Relaxed structures: R-3m PtCoO2(0001) on Pnma LaInO3(110)

8 cells of PtCoO2(0001) on 1 of LaInO3(110), with [1-210] along [001]; the film is strained by +4.0% and +1.7% in the plane and −0.9% along its normal. The learned potential PET-MAD placed the film on the substrate, for up to three pairs of terminations. DFT then relaxed up to 6 Å on each side of the interface, with the rest of the substrate held and the rest of the film rigid, and the same atoms of each slab alone.

The interface (16 Co, 16 In, 16 La, 80 O and 16 Pt atoms), relaxed in r2SCAN+rVV10:
144
Lattice="5.7234 0 0 0 10.1474 0 0 0 44.8" pbc="T T F"
La 5.609 0.498 7.137
O 0.737 8.513 7.308
O 3.375 0.249 7.411
O 4.89 2.654 7.743
In 2.994 2.065 8.469
In 0.007 7.11 8.511
O 1.124 0.946 9.048
La 2.651 9.033 9.273
O 2.217 3.757 9.354
O 4.752 5.682 9.557
O 1.713 6.885 9.724
La 5.673 3.448 9.795
O 4.955 8.644 9.8
O 3.942 1.289 10.204
In 2.879 5.358 10.644
In 5.693 0.265 10.842
O 1.721 9.359 11.442
La 0.08 7.17 11.749
O 0.633 2.089 11.773
O 4.004 3.936 11.881
O 1.165 5.04 12.005
O 3.497 6.851 12.172
La 2.934 1.807 12.264
O 4.604 9.766 12.554
In 0 3.621 13.162
In 2.862 8.694 13.162
O 1.121 7.602 13.828
O 2.208 0.373 14.147
La 2.772 5.474 14.109
O 4.603 2.17 14.324
O 1.741 3.333 14.409
La 5.634 0.028 14.624
O 5.069 5.13 14.586
O 3.982 8.048 14.905
In 2.862 1.882 15.571
In 0 6.955 15.571
O 1.741 5.863 16.236
La 0.089 3.735 16.517
O 0.654 8.781 16.555
O 3.982 0.431 16.732
O 1.121 1.594 16.817
O 3.516 3.391 16.994
La 2.951 8.437 17.033
O 4.603 6.309 17.313
In 0 0.143 17.979
In 2.862 5.217 17.979
O 1.121 4.124 18.644
La 2.772 1.997 18.925
O 2.208 7.042 18.963
O 4.603 8.839 19.14
O 1.741 10.002 19.225
O 5.069 1.652 19.402
La 5.634 6.698 19.441
O 3.982 4.57 19.721
In 0 3.478 20.387
In 2.862 8.551 20.387
O 1.68 2.373 21.08
La 0.087 0.21 21.402
O 0.665 5.273 21.437
O 4.057 7.139 21.523
O 1.167 8.269 21.652
O 3.499 10.096 21.719
La 2.995 5.049 21.9
O 4.561 2.894 22.093
In 2.89 1.758 22.666
In 0.076 6.822 22.883
O 1.28 0.691 23.588
La 2.826 8.713 23.706
O 4.604 5.378 23.849
O 1.97 6.488 23.878
O 5.113 8.486 23.969
La 5.669 3.281 24.14
O 2.325 3.507 24.071
O 4.194 1.041 24.275
In 3.106 5.462 25.344
In 0.005 9.974 25.272
La 2.791 1.821 25.883
O 1.991 9.378 25.93
O 0.448 1.804 26.113
O 4.284 3.784 26.1
Pt 4.857 8.781 27.625
Pt 3.309 6.441 27.819
Pt 1.92 9.098 27.909
Pt 4.632 4.026 28.025
Pt 0.49 6.598 28.021
Pt 0.478 1.734 28.099
Pt 1.801 4.224 28.064
Pt 3.752 0.81 28.259
O 4.78 4.109 30.046
O 0.484 6.626 30.027
O 3.369 6.644 30.04
O 1.914 9.129 29.995
O 0.491 1.58 30.085
O 3.344 1.569 30.117
O 1.917 4.074 30.076
O 4.781 9.152 30.099
Co 1.92 0.696 30.99
Co 4.78 0.688 31.025
Co 0.487 3.246 31.002
Co 3.356 3.249 30.997
Co 1.933 5.793 30.975
Co 4.775 5.788 30.974
Co 0.485 8.319 30.974
Co 3.358 8.302 30.98
O 1.922 2.383 31.934
O 4.784 2.399 31.939
O 0.491 4.938 31.92
O 3.355 4.946 31.927
O 1.921 7.451 31.918
O 4.786 7.46 31.926
O 0.498 9.981 31.926
O 3.341 9.984 31.93
Pt 1.92 2.388 33.926
Pt 4.782 2.388 33.926
Pt 0.489 4.925 33.926
Pt 3.351 4.925 33.926
Pt 1.92 7.462 33.926
Pt 4.782 7.462 33.926
Pt 0.489 9.999 33.926
Pt 3.351 9.999 33.926
O 1.918 2.386 35.897
O 4.78 2.386 35.897
O 0.487 4.923 35.897
O 3.349 4.923 35.897
O 1.918 7.46 35.897
O 4.78 7.46 35.897
O 0.487 9.997 35.897
O 3.349 9.997 35.897
Co 0.488 1.53 36.863
Co 3.349 1.53 36.863
Co 1.919 4.067 36.863
Co 4.78 4.067 36.863
Co 0.488 6.604 36.863
Co 3.349 6.604 36.863
Co 1.919 9.14 36.863
Co 4.78 9.14 36.863
O 1.919 0.679 37.703
O 4.78 0.679 37.703
O 0.488 3.216 37.703
O 3.35 3.216 37.703
O 1.919 5.753 37.703
O 4.78 5.753 37.703
O 0.488 8.29 37.703
O 3.35 8.29 37.703

The strained slab of R-3m PtCoO2(0001) alone (16 Co, 32 O and 16 Pt atoms), relaxed in r2SCAN+rVV10:
64
Lattice="5.7234 0 0 0 10.1474 0 0 0 23.04" pbc="T T F"
Pt 0.535 1.559 6.703
Pt 3.397 1.559 6.703
Pt 1.966 4.096 6.703
Pt 4.828 4.096 6.703
Pt 0.535 6.633 6.703
Pt 3.397 6.633 6.703
Pt 1.966 9.17 6.703
Pt 4.828 9.17 6.703
O 0.535 1.574 8.715
O 3.397 1.574 8.715
O 1.966 4.111 8.715
O 4.828 4.111 8.715
O 0.535 6.648 8.714
O 3.397 6.648 8.715
O 1.966 9.185 8.715
O 4.828 9.185 8.715
Co 1.966 0.721 9.647
Co 4.828 0.721 9.647
Co 0.535 3.257 9.647
Co 3.397 3.257 9.647
Co 1.966 5.794 9.647
Co 4.828 5.794 9.647
Co 0.535 8.331 9.647
Co 3.397 8.331 9.647
O 1.966 2.403 10.587
O 4.828 2.403 10.587
O 0.535 4.94 10.587
O 3.397 4.94 10.587
O 1.966 7.476 10.587
O 4.828 7.476 10.587
O 0.535 10.013 10.587
O 3.397 10.013 10.587
Pt 1.966 2.405 12.588
Pt 4.828 2.405 12.588
Pt 0.535 4.942 12.588
Pt 3.397 4.942 12.588
Pt 1.966 7.479 12.588
Pt 4.828 7.479 12.588
Pt 0.535 10.016 12.588
Pt 3.397 10.016 12.588
O 1.964 2.403 14.559
O 4.826 2.403 14.559
O 0.534 4.94 14.559
O 3.395 4.94 14.559
O 1.964 7.477 14.559
O 4.826 7.477 14.559
O 0.534 10.014 14.559
O 3.395 10.014 14.559
Co 0.534 1.547 15.525
Co 3.396 1.547 15.525
Co 1.965 4.084 15.525
Co 4.827 4.084 15.525
Co 0.534 6.62 15.525
Co 3.396 6.62 15.525
Co 1.965 9.157 15.525
Co 4.827 9.157 15.525
O 1.965 0.696 16.365
O 4.827 0.696 16.365
O 0.534 3.233 16.365
O 3.396 3.233 16.365
O 1.965 5.77 16.365
O 4.827 5.77 16.365
O 0.534 8.307 16.365
O 3.396 8.307 16.365

The interface (16 Co, 16 In, 16 La, 80 O and 16 Pt atoms), relaxed in r2SCAN+rVV10:
144
Lattice="5.7234 0 0 0 10.1474 0 0 0 44.8" pbc="T T F"
O 0.668 5.764 7.129
La 2.809 5.466 7.552
O 3.663 7.589 7.625
O 4.089 3.306 7.736
In 5.558 7.076 8.407
In 2.741 2.126 8.614
O 1.356 0.714 8.931
O 1.981 3.936 9.428
La 2.848 8.905 9.389
La 5.44 3.558 9.743
O 4.513 5.686 9.693
O 1.663 6.863 9.707
O 5.189 8.66 9.81
O 4.035 1.358 10.118
In 0.092 0.33 10.745
In 2.763 5.366 10.87
O 1.777 9.391 11.51
O 0.679 2.157 11.713
La 0.077 7.258 11.758
O 3.948 3.884 11.958
O 1.099 5.121 12.153
O 3.492 6.892 12.229
La 2.974 1.727 12.296
O 4.627 9.796 12.521
In 0 3.621 13.214
In 2.862 8.694 13.214
O 1.121 7.602 13.88
O 2.208 0.373 14.199
La 2.772 5.474 14.16
O 4.603 2.17 14.376
O 1.741 3.333 14.46
O 5.069 5.13 14.637
La 5.634 0.028 14.676
O 3.982 8.048 14.957
In 2.862 1.882 15.622
In 0 6.955 15.622
O 1.741 5.863 16.288
La 0.089 3.735 16.568
O 0.654 8.781 16.607
O 3.982 0.431 16.784
O 1.121 1.594 16.869
O 3.516 3.391 17.045
La 2.951 8.437 17.084
O 4.603 6.309 17.365
In 0 0.143 18.03
In 2.862 5.217 18.03
O 1.121 4.124 18.696
La 2.772 1.997 18.976
O 2.208 7.042 19.015
O 4.603 8.839 19.192
O 1.741 10.002 19.277
O 5.069 1.652 19.453
La 5.634 6.698 19.492
O 3.982 4.57 19.773
In 0 3.478 20.438
In 2.862 8.551 20.438
O 1.738 2.361 21.164
La 0.095 0.285 21.424
O 0.648 5.281 21.395
O 3.961 7.085 21.589
O 1.083 8.3 21.615
La 2.944 4.943 21.929
O 3.509 9.995 21.962
O 4.628 2.79 22.14
In 5.717 6.841 22.713
In 2.917 1.683 22.911
O 1.11 0.732 23.67
O 2.353 3.545 23.82
O 1.725 6.475 23.88
O 4.685 5.305 24.012
La 2.76 8.582 23.959
La 0.043 3.123 24.194
O 5.096 8.359 24.225
O 4.158 1.32 24.62
In 5.577 0.011 25.362
In 3.068 4.752 25.431
La 0.173 6.648 25.776
O 1.561 9.075 26.006
O 1.033 4.427 26.08
O 3.215 6.793 26.08
Pt 4.382 9.755 27.807
Pt 0.067 1.788 27.928
Pt 4.117 4.238 27.891
Pt 2.891 1.838 28.015
Pt 1.269 4.293 28.044
Pt 3.024 6.786 28.044
Pt 1.655 9.35 27.979
Pt 5.537 7.529 28.308
O 2.934 1.757 30.02
O 1.553 9.393 30.036
O 0.083 1.773 30.062
O 1.478 4.278 30.053
O 4.367 4.293 30.077
O 2.942 6.819 30.073
O 4.367 9.373 30.109
O 0.086 6.796 30.161
Co 1.51 0.909 30.975
Co 4.374 0.898 30.988
Co 0.068 3.436 31.006
Co 2.937 3.444 30.982
Co 1.52 5.96 31.013
Co 4.366 5.952 31.025
Co 0.086 8.518 31.029
Co 2.954 8.522 31.006
O 0.087 0.061 31.934
O 2.938 0.058 31.935
O 1.511 2.579 31.932
O 4.359 2.586 31.933
O 2.937 5.097 31.946
O 1.522 7.655 31.947
O 0.081 5.108 31.951
O 4.375 7.662 31.951
Pt 0.079 0.046 33.939
Pt 2.941 0.046 33.939
Pt 1.51 2.583 33.939
Pt 4.372 2.583 33.939
Pt 0.079 5.12 33.939
Pt 2.941 5.12 33.939
Pt 1.51 7.657 33.939
Pt 4.372 7.657 33.939
O 0.078 0.044 35.911
O 2.939 0.044 35.911
O 1.508 2.581 35.911
O 4.37 2.581 35.911
O 0.078 5.118 35.911
O 2.939 5.118 35.911
O 1.508 7.655 35.911
O 4.37 7.655 35.911
Co 0.078 1.724 36.876
Co 2.94 1.724 36.876
Co 1.509 4.261 36.876
Co 4.37 4.261 36.876
Co 0.078 6.798 36.876
Co 2.94 6.798 36.876
Co 1.509 9.335 36.876
Co 4.37 9.335 36.876
O 1.509 0.874 37.716
O 4.371 0.874 37.716
O 0.078 3.41 37.716
O 2.94 3.41 37.716
O 1.509 5.947 37.716
O 4.371 5.947 37.716
O 0.078 8.484 37.716
O 2.94 8.484 37.716
